Relaxed crystal structures

BaPdSc4O4(OH)8 (P-1), relaxed in r2SCAN+rVV10:
{"group": "P-1", "cell": {"a": 6.847, "b": 6.881, "c": 6.864, "alpha": 109.88, "beta": 107.96, "gamma": 110.68}, "sites": [["Ba", "1a", 0, 0, 0], ["Pd", "1g", 0, 0.5, 0.5], ["Sc", "1h", 0.5, 0.5, 0.5], ["Sc", "1d", 0.5, 0, 0], ["Sc", "1c", 0, 0.5, 0], ["Sc", "1b", 0, 0, 0.5], ["O", "2i", 0.1728, 0.3027, 0.4792], ["O", "2i", 0.825, 0.3043, 0.1298], ["O", "2i", 0.4749, 0.1704, 0.3066], ["O", "2i", 0.1506, 0.8332, 0.3154], ["O", "2i", 0.3105, 0.4826, 0.1696], ["O", "2i", 0.316, 0.1402, 0.822], ["H", "2i", 0.3772, 0.0464, 0.3325], ["H", "2i", 0.2419, 0.8081, 0.4363], ["H", "2i", 0.3456, 0.3968, 0.0511], ["H", "2i", 0.4422, 0.2585, 0.8156]]}

Li6PdSc2O7 (P-1), relaxed in r2SCAN+rVV10:
{"group": "P-1", "cell": {"a": 5.147, "b": 5.255, "c": 6.481, "alpha": 83.3, "beta": 76.22, "gamma": 78.68}, "sites": [["Pd", "1a", 0, 0, 0], ["Sc", "2i", 0.874, 0.7778, 0.4401], ["Li", "2i", 0.8489, 0.5745, 0.8715], ["Li", "2i", 0.5735, 0.1542, 0.745], ["Li", "2i", 0.6465, 0.3398, 0.3557], ["O", "1f", 0.5, 0, 0.5], ["O", "2i", 0.1878, 0.3059, 0.8498], ["O", "2i", 0.0507, 0.1001, 0.2785], ["O", "2i", 0.2654, 0.54, 0.38]]}

Na6PdSc2O7 (P-1), relaxed in r2SCAN+rVV10:
{"group": "P-1", "cell": {"a": 5.63, "b": 5.601, "c": 6.851, "alpha": 80.95, "beta": 77.11, "gamma": 77.4}, "sites": [["Pd", "1a", 0, 0, 0], ["Sc", "2i", 0.868, 0.7825, 0.4396], ["Na", "2i", 0.8336, 0.5713, 0.8785], ["Na", "2i", 0.5877, 0.1389, 0.7626], ["Na", "2i", 0.6519, 0.3469, 0.3392], ["O", "1f", 0.5, 0, 0.5], ["O", "2i", 0.1805, 0.2742, 0.841], ["O", "2i", 0.0302, 0.0862, 0.2795], ["O", "2i", 0.2328, 0.5346, 0.3971]]}

Li6NiSc2O7 (P-1), relaxed in r2SCAN+rVV10:
{"group": "P-1", "cell": {"a": 5.119, "b": 5.228, "c": 6.333, "alpha": 83.99, "beta": 77.09, "gamma": 79.12}, "sites": [["Ni", "1a", 0, 0, 0], ["Sc", "2i", 0.8756, 0.7796, 0.4393], ["Li", "2i", 0.8523, 0.575, 0.8711], ["Li", "2i", 0.5708, 0.1531, 0.754], ["Li", "2i", 0.6414, 0.3303, 0.3587], ["O", "1f", 0.5, 0, 0.5], ["O", "2i", 0.1775, 0.2831, 0.8613], ["O", "2i", 0.0435, 0.0977, 0.2682], ["O", "2i", 0.2671, 0.5397, 0.3798]]}

Na6CaPdSc2O8 (P-1), relaxed in r2SCAN+rVV10:
{"group": "P-1", "cell": {"a": 8.478, "b": 5.551, "c": 5.715, "alpha": 100.45, "beta": 70, "gamma": 112.34}, "sites": [["Pd", "1a", 0, 0, 0], ["Ca", "1h", 0.5, 0.5, 0.5], ["Sc", "2i", 0.3975, 0.1841, -0.0041], ["Na", "2i", 0.205, 0.579, 0.0125], ["Na", "2i", 0.8853, 0.7469, 0.4992], ["Na", "2i", 0.3023, 0.882, 0.4959], ["O", "2i", 0.1398, 0.9348, 0.2011], ["O", "2i", 0.7556, 0.7844, 0.2249], ["O", "2i", 0.3669, 0.5304, 0.2307], ["O", "2i", 0.5386, 0.1381, 0.2196]]}

Na4Li2CaPdSc2O8 (P-1), relaxed in r2SCAN+rVV10:
{"group": "P-1", "cell": {"a": 8.291, "b": 5.369, "c": 5.621, "alpha": 100.38, "beta": 69.59, "gamma": 109.54}, "sites": [["Pd", "1a", 0, 0, 0], ["Ca", "1h", 0.5, 0.5, 0.5], ["Sc", "2i", 0.3908, 0.1883, 0.0003], ["Li", "2i", 0.245, 0.6205, 0.0126], ["Na", "2i", 0.8943, 0.7251, 0.4912], ["Na", "2i", 0.2956, 0.8932, 0.5039], ["O", "2i", 0.1458, 0.9272, 0.2], ["O", "2i", 0.7626, 0.7455, 0.2049], ["O", "2i", 0.3608, 0.5421, 0.2305], ["O", "2i", 0.5424, 0.1422, 0.2198]]}

Na8CaPdSc4O12 (P-1), relaxed in r2SCAN+rVV10:
{"group": "P-1", "cell": {"a": 11.316, "b": 5.496, "c": 7.207, "alpha": 97.65, "beta": 48.02, "gamma": 104.78}, "sites": [["Pd", "1a", 0, 0, 0], ["Ca", "1h", 0.5, 0.5, 0.5], ["Sc", "2i", 0.2775, 0.1316, 0.0034], ["Sc", "2i", 0.4201, 0.7101, 0.0097], ["Na", "2i", 0.1373, 0.5614, 0.0144], ["Na", "2i", 0.7816, 0.6863, 0.5101], ["Na", "2i", 0.9358, 0.2202, 0.5169], ["Na", "2i", 0.6403, 0.0753, 0.5055], ["O", "2i", 0.0412, 0.9109, 0.2162], ["O", "2i", 0.7652, 0.7745, 0.2232], ["O", "2i", 0.2002, 0.4515, 0.226], ["O", "2i", 0.6123, 0.1786, 0.221], ["O", "2i", 0.3367, 0.0261, 0.2031], ["O", "2i", 0.4823, 0.6051, 0.2175]]}

Na8CdPdSc4O12 (P-1), relaxed in r2SCAN+rVV10:
{"group": "P-1", "cell": {"a": 11.331, "b": 5.489, "c": 7.161, "alpha": 98.06, "beta": 48.15, "gamma": 104.86}, "sites": [["Pd", "1a", 0, 0, 0], ["Cd", "1h", 0.5, 0.5, 0.5], ["Sc", "2i", 0.2769, 0.1337, 0.0028], ["Sc", "2i", 0.4209, 0.7106, 0.0073], ["Na", "2i", 0.1394, 0.5612, 0.0091], ["Na", "2i", 0.7808, 0.6841, 0.5082], ["Na", "2i", 0.9355, 0.2199, 0.5162], ["Na", "2i", 0.6375, 0.0746, 0.5064], ["O", "2i", 0.0424, 0.9097, 0.2153], ["O", "2i", 0.7667, 0.7787, 0.2219], ["O", "2i", 0.2014, 0.4523, 0.2244], ["O", "2i", 0.6117, 0.1819, 0.2249], ["O", "2i", 0.3377, 0.0272, 0.2015], ["O", "2i", 0.4819, 0.6076, 0.2174]]}

Na10CaPdSc4In2O16 (P-1), relaxed in r2SCAN+rVV10:
{"group": "P-1", "cell": {"a": 9.623, "b": 5.517, "c": 8.461, "alpha": 76.99, "beta": 105.87, "gamma": 95.61}, "sites": [["Pd", "1a", 0, 0, 0], ["Ca", "1g", 0, 0.5, 0.5], ["Sc", "2i", 0.2161, 0.1007, 0.7894], ["Sc", "2i", 0.3279, 0.6612, 0.6772], ["In", "2i", 0.4406, 0.2219, 0.5563], ["Na", "2i", 0.1153, 0.5483, 0.8957], ["Na", "2i", 0.2297, 0.6479, 0.2804], ["Na", "2i", 0.3495, 0.165, 0.1628], ["Na", "2i", 0.1126, 0.0552, 0.3932], ["Na", "2i", 0.4412, 0.7191, 0.0564], ["O", "2i", 0.2, 0.8811, 0.0163], ["O", "2i", 0.9921, 0.7745, 0.2307], ["O", "2i", 0.3234, 0.4028, 0.8901], ["O", "2i", 0.8722, 0.1952, 0.3498], ["O", "2i", 0.4174, 0.9661, 0.7884], ["O", "2i", 0.7717, 0.6343, 0.4546], ["O", "2i", 0.5401, 0.5313, 0.678], ["O", "2i", 0.6512, 0.0848, 0.5632]]}

Na9TlCaPdSc4O14 (P-1), relaxed in r2SCAN:
{"group": "P-1", "cell": {"a": 12.695, "b": 5.547, "c": 8.5, "alpha": 77.11, "beta": 137.67, "gamma": 90.61}, "sites": [["Pd", "1a", 0, 0, 0], ["Ca", "1g", 0, 0.5, 0.5], ["Tl", "1d", 0.5, 0, 0], ["Na", "1h", 0.5, 0.5, 0.5], ["Sc", "2i", 0.2409, 0.9918, 0.0027], ["Sc", "2i", 0.3692, 0.496, 0.0042], ["Na", "2i", 0.13, 0.4904, 0.0084], ["Na", "2i", 0.2572, 0.5356, 0.5066], ["Na", "2i", 0.3882, 0.9965, 0.509], ["Na", "2i", 0.1277, -0.0026, 0.5089], ["O", "2i", 0.2218, 0.7835, 0.2116], ["O", "2i", 0.9907, 0.7827, 0.2222], ["O", "2i", 0.3604, 0.2425, 0.2083], ["O", "2i", 0.8533, 0.2588, 0.2197], ["O", "2i", 0.473, 0.7468, 0.2183], ["O", "2i", 0.7503, 0.7432, 0.2333], ["O", "2i", 0.6027, 0.2716, 0.2092]]}

K6Na2BaPdSc4O12 (P-1), relaxed in r2SCAN:
{"group": "P-1", "cell": {"a": 11.765, "b": 5.664, "c": 7.847, "alpha": 96.66, "beta": 49.83, "gamma": 104.14}, "sites": [["Pd", "1a", 0, 0, 0], ["Ba", "1h", 0.5, 0.5, 0.5], ["Sc", "2i", 0.2832, 0.1402, 0.0015], ["Sc", "2i", 0.4257, 0.7141, 0.0028], ["Na", "2i", 0.1535, 0.5776, 0.005], ["K", "2i", 0.7893, 0.6725, 0.501], ["K", "2i", 0.9329, 0.2226, 0.5124], ["K", "2i", 0.6601, 0.0942, 0.4935], ["O", "2i", 0.0587, 0.9193, 0.183], ["O", "2i", 0.7797, 0.7728, 0.1906], ["O", "2i", 0.2184, 0.4576, 0.1918], ["O", "2i", 0.6102, 0.1609, 0.203], ["O", "2i", 0.3458, 0.0298, 0.1789], ["O", "2i", 0.4925, 0.6026, 0.1881]]}

Na10CaPdSc6O16 (C2/m), relaxed in r2SCAN:
{"group": "C2/m", "cell": {"a": 42.591, "b": 3.178, "c": 6.424, "beta": 106.31}, "sites": [["Pd", "2a", 0, 0, 0], ["Ca", "2c", 0, 0, 0.5], ["Sc", "4i", 0.1087, 0, -0.3501], ["Sc", "4i", 0.6664, 0, -0.0093], ["Sc", "4i", 0.2222, 0, 0.3305], ["Na", "4i", 0.5592, 0, -0.1707], ["Na", "4i", 0.5539, 0, 0.3404], ["Na", "4i", 0.1164, 0, 0.1798], ["Na", "4i", 0.6672, 0, 0.5008], ["Na", "4i", 0.2224, 0, 0.8317], ["O", "4i", 0.497, 0, 0.201], ["O", "4i", 0.9441, 0, 0.4144], ["O", "4i", 0.386, 0, 0.1072], ["O", "4i", 0.8379, 0, 0.2323], ["O", "4i", 0.2742, 0, 0.4417], ["O", "4i", 0.6081, 0, 0.4317], ["O", "4i", 0.1707, 0, 0.2225], ["O", "4i", 0.7186, 0, 0.1027]]}
